Relaxed structures: P-3m1 MgBr2(0001) on F-43m ZnSe(110)

11 cells of MgBr2(0001) on 6 of ZnSe(110), with [5-4-10] along [1-1-1]; the film is strained by +1.7% and −4.6% in the plane and +1.3% along its normal. The learned potential PET-MAD placed the film on the substrate, for up to three pairs of terminations. DFT then relaxed up to 6 Å on each side of the interface, with the rest of the substrate held and the rest of the film rigid, and the same atoms of each slab alone.

The interface (66 Br, 33 Mg, 60 Se and 60 Zn atoms), relaxed in r2SCAN+rVV10:
219
Lattice="7.9828 5.6447 0 -7.9828 11.2894 0 0 0 50.4" pbc="T T F"
Se -0.003 4.356 6.55
Se 3.988 4.356 6.55
Se -3.995 10.001 6.55
Se -0.003 10.001 6.55
Se 3.988 10.001 6.55
Se -0.003 15.646 6.55
Zn -2 3.236 7.183
Zn 1.991 3.236 7.183
Zn -5.992 8.88 7.183
Zn -2 8.88 7.183
Zn 1.991 8.88 7.183
Zn -2 14.525 7.183
Zn 0.001 5.633 8.619
Zn 3.992 5.633 8.619
Zn -3.991 11.277 8.619
Zn 0.001 11.277 8.619
Zn 3.992 11.277 8.619
Zn 0.001 16.922 8.619
Se -1.996 7.052 8.72
Se 1.995 7.052 8.72
Se 5.987 7.052 8.72
Se -5.988 12.697 8.72
Se -1.996 12.697 8.72
Se 1.995 12.697 8.72
Zn -1.994 2.833 10.719
Zn 1.997 2.833 10.719
Se 0.001 4.252 10.675
Se 3.992 4.252 10.675
Zn -5.986 8.478 10.719
Zn -1.994 8.478 10.719
Zn 1.997 8.478 10.719
Se -3.991 9.897 10.675
Se 0 9.897 10.675
Se 3.992 9.897 10.675
Zn -1.994 14.122 10.719
Se 0.001 15.541 10.675
Zn 0 0 12.689
Se 1.996 1.411 12.689
Zn -3.991 5.645 12.689
Zn 0 5.645 12.689
Zn 3.991 5.645 12.689
Se -1.996 7.056 12.689
Se 1.996 7.056 12.689
Se 5.987 7.056 12.689
Zn -3.991 11.289 12.689
Zn 0 11.289 12.689
Se -1.996 12.701 12.689
Se 1.996 12.701 12.689
Zn -1.996 2.822 14.684
Zn 1.996 2.822 14.684
Se 0 4.234 14.684
Se 3.991 4.234 14.684
Zn -5.987 8.467 14.684
Zn -1.996 8.467 14.684
Zn 1.996 8.467 14.684
Se -3.991 9.878 14.684
Se 0 9.878 14.684
Se 3.991 9.878 14.684
Zn -1.996 14.112 14.684
Se 0 15.523 14.684
Zn 0 0 16.68
Se 1.996 1.411 16.68
Zn -3.991 5.645 16.68
Zn 0 5.645 16.68
Zn 3.991 5.645 16.68
Se -1.996 7.056 16.68
Se 1.996 7.056 16.68
Se 5.987 7.056 16.68
Zn -3.991 11.289 16.68
Zn 0 11.289 16.68
Se -1.996 12.701 16.68
Se 1.996 12.701 16.68
Zn -1.996 2.822 18.676
Zn 1.996 2.822 18.676
Se 0 4.234 18.676
Se 3.991 4.234 18.676
Zn -5.987 8.467 18.676
Zn -1.996 8.467 18.676
Zn 1.996 8.467 18.676
Se -3.991 9.878 18.676
Se 0 9.878 18.676
Se 3.991 9.878 18.676
Zn -1.996 14.112 18.676
Se 0 15.523 18.676
Zn 0.003 0.009 20.647
Zn -3.991 5.663 20.643
Zn 0.003 5.659 20.646
Zn 3.992 5.653 20.648
Zn -3.991 11.299 20.649
Zn -0.005 11.303 20.646
Se 1.996 1.429 20.687
Se -1.993 7.077 20.692
Se 1.999 7.076 20.686
Se 5.989 7.07 20.677
Se -2 12.723 20.693
Se 1.993 12.72 20.688
Se 0.006 4.233 22.643
Se 3.99 4.227 22.647
Se -3.988 9.865 22.642
Se -0.007 9.875 22.642
Se 3.99 9.879 22.635
Se 0.001 15.507 22.638
Zn 1.998 2.801 22.748
Zn 1.991 8.46 22.736
Zn 5.989 8.461 22.716
Zn -1.996 8.442 22.76
Zn -1.997 14.091 22.76
Zn 1.998 14.088 22.752
Zn 0.002 0.395 24.177
Zn -3.994 6.042 24.194
Zn -0.004 6.052 24.193
Zn 3.98 6.062 24.177
Zn -3.978 11.678 24.194
Zn 0 11.69 24.194
Se 2.003 1.511 24.8
Se -2.002 7.171 24.829
Se 1.988 7.199 24.802
Se 5.989 7.184 24.768
Se -1.992 12.819 24.825
Se 1.995 12.818 24.817
Br -4.184 7.665 28.117
Br -0.544 8.686 28.115
Br 3.084 9.702 28.127
Br -7.125 10.253 28.122
Br -3.496 11.265 28.107
Br 0.146 12.284 28.115
Br 1.585 2.568 28.242
Br -1.268 5.078 28.161
Br 2.361 6.108 28.231
Br -2.77 14.88 28.173
Br 5.965 7.159 28.278
Mg -3.454 5.625 29.646
Mg -2.723 9.216 29.621
Mg 0.902 10.243 29.632
Mg -2.012 12.808 29.633
Mg 1.627 13.836 29.615
Mg 6.695 5.102 29.729
Mg 0.173 6.652 29.681
Mg 3.801 7.679 29.741
Mg -5.648 11.78 29.671
Mg -0.553 3.062 29.771
Mg 3.075 4.081 29.761
Br 0.203 0.987 31.25
Br -1.996 7.183 31.169
Br 1.623 8.222 31.2
Br 5.246 9.259 31.238
Br -4.893 9.724 31.153
Br -1.271 10.76 31.151
Br 2.359 11.795 31.153
Br -4.148 13.296 31.206
Br -0.526 14.328 31.174
Br 0.897 4.63 31.265
Br 4.541 5.624 31.274
Br 1.713 2.592 34.487
Br -1.19 5.158 34.487
Br 2.438 6.184 34.487
Br 6.067 7.211 34.487
Br -4.093 7.724 34.487
Br -0.465 8.75 34.487
Br 3.164 9.776 34.487
Br -6.996 10.29 34.487
Br -3.368 11.316 34.487
Br 0.261 12.342 34.487
Br -2.642 14.908 34.487
Mg -0.456 3.111 36.007
Mg 3.173 4.137 36.007
Mg 6.801 5.163 36.007
Mg -3.358 5.677 36.007
Mg 0.27 6.703 36.007
Mg 3.899 7.729 36.007
Mg -2.633 9.269 36.007
Mg 0.996 10.295 36.007
Mg -5.536 11.834 36.007
Mg -1.907 12.861 36.007
Mg 1.722 13.887 36.007
Br 0.279 1.065 37.524
Br 1.005 4.657 37.524
Br 4.633 5.684 37.524
Br -1.898 7.223 37.524
Br 1.73 8.249 37.524
Br 5.359 9.276 37.524
Br -4.801 9.789 37.524
Br -1.173 10.815 37.524
Br 2.456 11.841 37.524
Br -4.075 13.381 37.524
Br -0.447 14.407 37.524
Br 1.767 2.625 40.831
Br -1.136 5.191 40.831
Br 2.493 6.217 40.831
Br 6.122 7.244 40.831
Br -4.038 7.757 40.831
Br -0.41 8.783 40.831
Br 3.219 9.809 40.831
Br -6.941 10.323 40.831
Br -3.313 11.349 40.831
Br 0.316 12.375 40.831
Br -2.587 14.941 40.831
Mg -0.395 3.143 42.349
Mg 3.234 4.17 42.349
Mg 6.862 5.196 42.349
Mg -3.298 5.709 42.349
Mg 0.331 6.735 42.349
Mg 3.96 7.762 42.349
Mg -2.572 9.301 42.349
Mg 1.057 10.328 42.349
Mg -5.475 11.867 42.349
Mg -1.846 12.893 42.349
Mg 1.782 13.92 42.349
Br 0.343 1.1 43.875
Br -2.56 3.666 43.875
Br 1.068 4.692 43.875
Br 4.697 5.719 43.875
Br -1.835 7.258 43.875
Br 1.794 8.284 43.875
Br -4.738 9.824 43.875
Br -1.109 10.85 43.875
Br 2.52 11.877 43.875
Br -4.012 13.416 43.875
Br -0.383 14.442 43.875

The strained slab of P-3m1 MgBr2(0001) alone (66 Br and 33 Mg atoms), relaxed in r2SCAN+rVV10:
99
Lattice="7.9828 5.6447 0 -7.9828 11.2894 0 0 0 28.8" pbc="T T F"
Br 1.573 2.492 6.556
Br -1.33 5.058 6.556
Br 2.297 6.084 6.556
Br 5.927 7.111 6.555
Br -4.233 7.623 6.556
Br -0.604 8.649 6.556
Br 3.025 9.675 6.555
Br -7.136 10.189 6.555
Br -3.507 11.214 6.554
Br 0.121 12.241 6.555
Br -2.781 14.808 6.556
Mg -0.592 3.017 8.08
Mg 3.036 4.043 8.08
Mg 6.665 5.07 8.08
Mg -3.496 5.582 8.082
Mg 0.133 6.608 8.081
Mg 3.762 7.635 8.079
Mg -2.77 9.174 8.081
Mg 0.86 10.2 8.079
Mg -5.671 11.74 8.078
Mg -2.044 12.766 8.079
Mg 1.585 13.793 8.078
Br 0.152 0.969 9.595
Br 0.877 4.561 9.597
Br 4.506 5.588 9.596
Br -2.026 7.128 9.598
Br 1.603 8.153 9.597
Br 5.231 9.18 9.597
Br -4.928 9.693 9.596
Br -1.299 10.719 9.596
Br 2.33 11.745 9.595
Br -4.203 13.285 9.597
Br -0.575 14.311 9.595
Br 1.719 2.599 12.858
Br -1.184 5.165 12.858
Br 2.444 6.191 12.858
Br 6.073 7.217 12.858
Br -4.087 7.73 12.858
Br -0.458 8.757 12.858
Br 3.17 9.783 12.858
Br -6.99 10.296 12.858
Br -3.361 11.323 12.858
Br 0.267 12.349 12.858
Br -2.636 14.915 12.858
Mg -0.449 3.118 14.377
Mg 3.179 4.144 14.377
Mg 6.808 5.17 14.377
Mg -3.352 5.683 14.377
Mg 0.276 6.71 14.377
Mg 3.905 7.736 14.377
Mg -2.627 9.275 14.377
Mg 1.002 10.302 14.377
Mg -5.529 11.841 14.377
Mg -1.901 12.868 14.377
Mg 1.728 13.894 14.377
Br 0.285 1.072 15.895
Br 1.011 4.664 15.895
Br 4.639 5.69 15.895
Br -1.892 7.23 15.895
Br 1.737 8.256 15.895
Br 5.365 9.282 15.895
Br -4.795 9.796 15.895
Br -1.166 10.822 15.895
Br 2.462 11.848 15.895
Br -4.069 13.388 15.895
Br -0.441 14.414 15.895
Br 1.774 2.632 19.202
Br -1.129 5.198 19.202
Br 2.499 6.224 19.202
Br 6.128 7.25 19.202
Br -4.032 7.764 19.202
Br -0.403 8.79 19.202
Br 3.225 9.816 19.202
Br -6.935 10.329 19.202
Br -3.306 11.356 19.202
Br 0.322 12.382 19.202
Br -2.581 14.948 19.202
Mg -0.388 3.15 20.72
Mg 3.24 4.176 20.72
Mg 6.869 5.203 20.72
Mg -3.291 5.716 20.72
Mg 0.337 6.742 20.72
Mg 3.966 7.768 20.72
Mg -2.566 9.308 20.72
Mg 1.063 10.334 20.72
Mg -5.468 11.874 20.72
Mg -1.84 12.9 20.72
Mg 1.789 13.926 20.72
Br 0.349 1.107 22.246
Br -2.554 3.673 22.246
Br 1.075 4.699 22.246
Br 4.703 5.725 22.246
Br -1.828 7.265 22.246
Br 1.8 8.291 22.246
Br -4.731 9.831 22.246
Br -1.103 10.857 22.246
Br 2.526 11.883 22.246
Br -4.005 13.423 22.246
Br -0.377 14.449 22.246
